Relaxed surfaces of RuAuSb6 (C2/m)

Miller indices refer to the conventional cell with roughly a = 13.5 Å, b = 9.5 Å, c = 9.6 Å, beta = 134.4°. A slab's termination, or an adsorbate's site, needn't be the most stable one. Unless it was free, the lattice is the bulk crystal's, which may come from another functional.

A (10-1) slab (6 Au, 6 Ru and 36 Sb atoms), relaxed in r2SCAN+rVV10:
48
Lattice="9.4197 0 0 0 9.5053 0 0 0 28.39" pbc="T T F"
Sb 1.481 2.827 6.971
Sb 7.939 2.827 6.971
Sb 4.71 6.365 8.193
Sb 4.71 3.533 8.814
Sb 1.415 4.945 8.782
Sb 8.005 4.945 8.782
Ru 2.367 2.589 9.523
Ru 7.053 2.589 9.523
Au 2.462 7.264 9.559
Au 6.958 7.264 9.559
Sb 3.268 0.252 10.208
Sb 6.152 0.252 10.208
Sb 0 1.741 10.224
Sb 0 8.276 10.241
Sb 3.246 3.465 11.783
Sb 6.173 3.465 11.783
Sb 3.268 6.3 12.001
Sb 6.151 6.3 12.001
Sb 3.256 0.036 13.227
Sb 6.164 0.036 13.227
Sb 0 1.521 13.158
Sb 0 8.036 13.2
Au 2.355 2.53 14.195
Au 7.065 2.53 14.195
Ru 2.355 7.282 14.195
Ru 7.065 7.282 14.195
Sb 4.71 3.538 15.232
Sb 1.454 5.023 15.163
Sb 7.966 5.023 15.163
Sb 4.71 6.529 15.19
Sb 1.442 8.265 16.389
Sb 7.978 8.265 16.389
Sb 1.463 1.595 16.607
Sb 7.956 1.595 16.607
Sb 4.71 6.289 18.149
Sb 4.71 3.319 18.166
Sb 1.442 4.807 18.182
Sb 7.978 4.807 18.182
Au 2.248 7.301 18.831
Au 7.172 7.301 18.831
Ru 2.343 2.471 18.867
Ru 7.077 2.471 18.867
Sb 3.295 0.114 19.608
Sb 6.125 0.114 19.608
Sb 0 1.526 19.576
Sb 0 8.2 20.197
Sb 3.229 2.232 21.419
Sb 6.191 2.232 21.419

A (100) slab (6 Au, 6 Ru and 36 Sb atoms), relaxed in r2SCAN+rVV10 with the first 16 atoms held:
48
Lattice="9.4197 0 0 0 9.4473 0 0 0 27.405" pbc="T T F"
Sb 1.438 3.192 11.962
Sb 7.982 3.192 11.962
Sb 1.438 6.132 12.149
Sb 7.982 6.132 12.149
Sb 4.71 3.216 13.421
Sb 3.232 9.267 13.496
Sb 6.188 9.267 13.496
Sb 4.71 6.087 13.666
Au 2.355 2.269 14.432
Au 7.065 2.269 14.432
Ru 2.355 6.993 14.432
Ru 7.065 6.993 14.432
Sb 0 7.899 15.197
Sb 0 1.322 15.443
Sb 1.478 4.719 15.367
Sb 7.942 4.719 15.367
Sb 3.238 7.78 7.273
Sb 6.182 7.78 7.273
Sb 3.278 1.232 7.435
Sb 6.142 1.232 7.435
Sb 0 7.915 8.57
Sb 1.426 4.497 8.72
Sb 7.994 4.497 8.72
Sb 0 1.175 9.354
Ru 2.311 2.217 9.73
Ru 7.108 2.217 9.73
Au 2.336 6.95 9.742
Au 7.083 6.95 9.742
Sb 4.71 3.111 10.399
Sb 3.239 9.399 10.57
Sb 6.181 9.399 10.57
Sb 4.71 5.975 10.675
Sb 3.276 7.923 16.642
Sb 6.143 7.923 16.642
Sb 3.273 1.354 16.842
Sb 6.147 1.354 16.842
Sb 0 7.893 18.217
Sb 1.471 4.544 18.363
Sb 7.948 4.544 18.363
Sb 0 1.335 18.454
Ru 2.427 2.192 19.023
Ru 6.993 2.192 19.023
Au 2.455 6.986 19.06
Au 6.965 6.986 19.06
Sb 4.71 3.263 19.521
Sb 3.245 9.427 20.063
Sb 6.175 9.427 20.063
Sb 4.71 5.982 20.177

A (001) slab (4 Au, 4 Ru and 24 Sb atoms), relaxed in r2SCAN+rVV10:
32
Lattice="8.1547 0 0 -2.7143 7.6898 0 0 0 27.9081" pbc="T T F"
Au 1.789 1.851 7.824
Sb 0.203 7.221 8.211
Sb 6.277 5.309 8.452
Sb 2.679 4.239 8.573
Sb -0.183 1.843 9.587
Sb 3.721 6.987 9.605
Sb 4.393 2.649 10.389
Ru 4.069 0.002 10.596
Ru 6.737 3.853 10.617
Sb 0.898 5.098 10.701
Sb 1.707 0.576 11.485
Sb 5.493 5.903 11.628
Sb 2.707 3.832 12.564
Sb 5.284 0.185 12.865
Sb 6.996 2.587 12.864
Au 1.304 1.92 13.916
Au 3.996 5.785 13.993
Sb 3.749 1.271 15.043
Sb 5.444 3.684 15.044
Sb 8.046 0.055 15.344
Sb 0.917 3.371 16.281
Sb 2.594 5.717 16.423
Sb -1.027 6.46 17.207
Ru 3.981 0.064 17.312
Ru 6.724 3.862 17.291
Sb 6.369 1.251 17.52
Sb 2.528 2.061 18.303
Sb 4.418 4.358 18.321
Sb 0.285 0.164 19.335
Sb 0.096 3.913 19.456
Sb 1.206 6.511 19.697
Au 3.769 6.219 20.084

A (010) slab (6 Au, 6 Ru and 36 Sb atoms), relaxed in r2SCAN+rVV10 with the first 16 atoms held:
48
Lattice="9.4473 0 0 -0.1235 9.5045 0 0 0 27.1117" pbc="T T F"
Sb 3.237 3.141 11.92
Sb 6.108 3.387 11.92
Sb 3.216 6.117 11.92
Sb 6.087 6.363 11.92
Sb 1.47 0.093 13.358
Sb 0.057 3.311 13.398
Sb 9.267 6.193 13.398
Sb 7.854 9.411 13.358
Ru 2.331 2.376 14.275
Au 7.055 2.376 14.275
Au 2.269 7.128 14.275
Ru 6.993 7.128 14.275
Sb 4.605 1.441 15.152
Sb 3.192 4.659 15.192
Sb 6.132 4.846 15.192
Sb 4.719 8.064 15.152
Sb 7.893 1.487 7.147
Sb 1.431 8.018 7.147
Sb 1.324 1.407 7.319
Sb 8 8.097 7.319
Sb 3.241 4.675 8.577
Sb 6.083 4.83 8.577
Sb 4.633 1.352 9.018
Sb 4.691 8.153 9.018
Ru 2.335 2.386 9.572
Au 7.086 2.39 9.625
Au 2.238 7.115 9.625
Ru 6.988 7.118 9.572
Sb 1.457 0.081 10.433
Sb 0.072 3.32 10.418
Sb 9.252 6.185 10.418
Sb 7.866 9.423 10.433
Sb 8.022 1.285 16.553
Sb 1.409 1.622 16.57
Sb 7.915 7.883 16.57
Sb 1.302 8.22 16.553
Sb 4.598 1.444 18.157
Sb 3.199 4.659 18.173
Sb 6.125 4.845 18.173
Sb 4.726 8.06 18.157
Ru 2.243 2.31 18.832
Au 7.071 2.378 18.822
Au 2.253 7.127 18.822
Ru 7.081 7.195 18.832
Sb 0.02 3.372 19.497
Sb 9.303 6.133 19.497
Sb 1.454 0.067 19.812
Sb 7.87 9.438 19.812

A (010) slab (12 Au, 12 Ru and 72 Sb atoms), relaxed in r2SCAN+rVV10:
96
Lattice="9.4473 0 0 -0.247 19.009 0 0 0 28.5496" pbc="T T F"
Sb 7.887 1.452 7.164
Sb 1.319 17.51 7.184
Sb 1.314 1.388 7.334
Sb 7.887 17.573 7.349
Sb 6.093 4.845 8.598
Sb 3.109 14.15 8.619
Sb 3.206 4.7 8.696
Sb 5.993 14.288 8.754
Sb 4.63 1.337 9.04
Sb 4.685 8.119 8.991
Sb 4.573 17.645 9.047
Sb 4.525 10.875 9.091
Ru 2.331 2.389 9.575
Au 7.078 2.383 9.637
Ru 6.873 16.602 9.603
Au 2.288 7.121 9.676
Ru 6.904 7.052 9.667
Au 6.925 11.88 9.727
Ru 2.309 11.96 9.713
Au 2.128 16.605 9.666
Sb 9.263 6.206 10.33
Sb 7.864 9.406 10.28
Sb 1.345 9.592 10.259
Sb 1.46 0.074 10.449
Sb 0.066 3.336 10.42
Sb -0.053 12.794 10.384
Sb 7.742 18.922 10.445
Sb 9.137 15.663 10.464
Sb 3.234 3.108 11.934
Sb 6.093 3.391 11.932
Sb 3.246 6.016 11.949
Sb 6.088 6.331 11.925
Sb 3.111 12.703 11.977
Sb 5.946 12.991 11.996
Sb 3.116 15.628 11.976
Sb 5.969 15.893 11.979
Sb 7.863 9.419 13.23
Sb 1.393 9.596 13.203
Sb 9.285 6.222 13.332
Sb 1.444 0.093 13.378
Sb 0.056 3.323 13.398
Sb -0.075 12.791 13.38
Sb 9.135 15.685 13.441
Sb 7.708 18.905 13.361
Ru 7.004 7.124 14.228
Ru 2.331 2.376 14.275
Au 7.055 2.376 14.275
Au 2.277 7.126 14.257
Ru 2.207 11.881 14.275
Au 6.931 11.881 14.275
Au 2.137 16.635 14.292
Ru 6.858 16.638 14.322
Sb 4.727 8.076 15.108
Sb 4.605 1.429 15.151
Sb 3.218 4.659 15.171
Sb 6.154 4.856 15.188
Sb 4.49 10.97 15.17
Sb 4.577 17.539 15.217
Sb 3.022 14.165 15.347
Sb 5.999 14.342 15.319
Sb 8.017 1.361 16.617
Sb 1.427 1.644 16.615
Sb 7.893 7.868 16.571
Sb 1.299 8.133 16.573
Sb 7.916 10.77 16.553
Sb 1.304 11.059 16.573
Sb 7.774 17.431 16.625
Sb 1.169 17.745 16.601
Sb 4.596 1.416 18.13
Sb 3.201 4.679 18.1
Sb 6.12 4.839 18.105
Sb 4.725 8.098 18.085
Sb 4.467 10.967 18.165
Sb 4.6 17.555 18.22
Sb 3.07 14.17 18.291
Sb 5.998 14.355 18.27
Ru 2.106 11.802 18.837
Au 6.937 11.881 18.823
Au 7.031 2.369 18.913
Au 2.287 7.156 18.883
Ru 6.989 7.159 18.947
Au 2.127 16.641 18.873
Ru 6.958 16.709 18.882
Ru 2.331 2.363 18.975
Sb 0.032 3.415 19.509
Sb 9.289 6.116 19.502
Sb -0.11 12.887 19.459
Sb 9.177 15.642 19.559
Sb 7.869 9.473 19.796
Sb 1.456 0.052 19.854
Sb 1.306 9.612 19.93
Sb 7.769 18.916 19.952
Sb 3.348 3.364 21.215
Sb 5.975 6.188 21.201
Sb 6.222 3.3 21.386
Sb 3.096 6.251 21.365
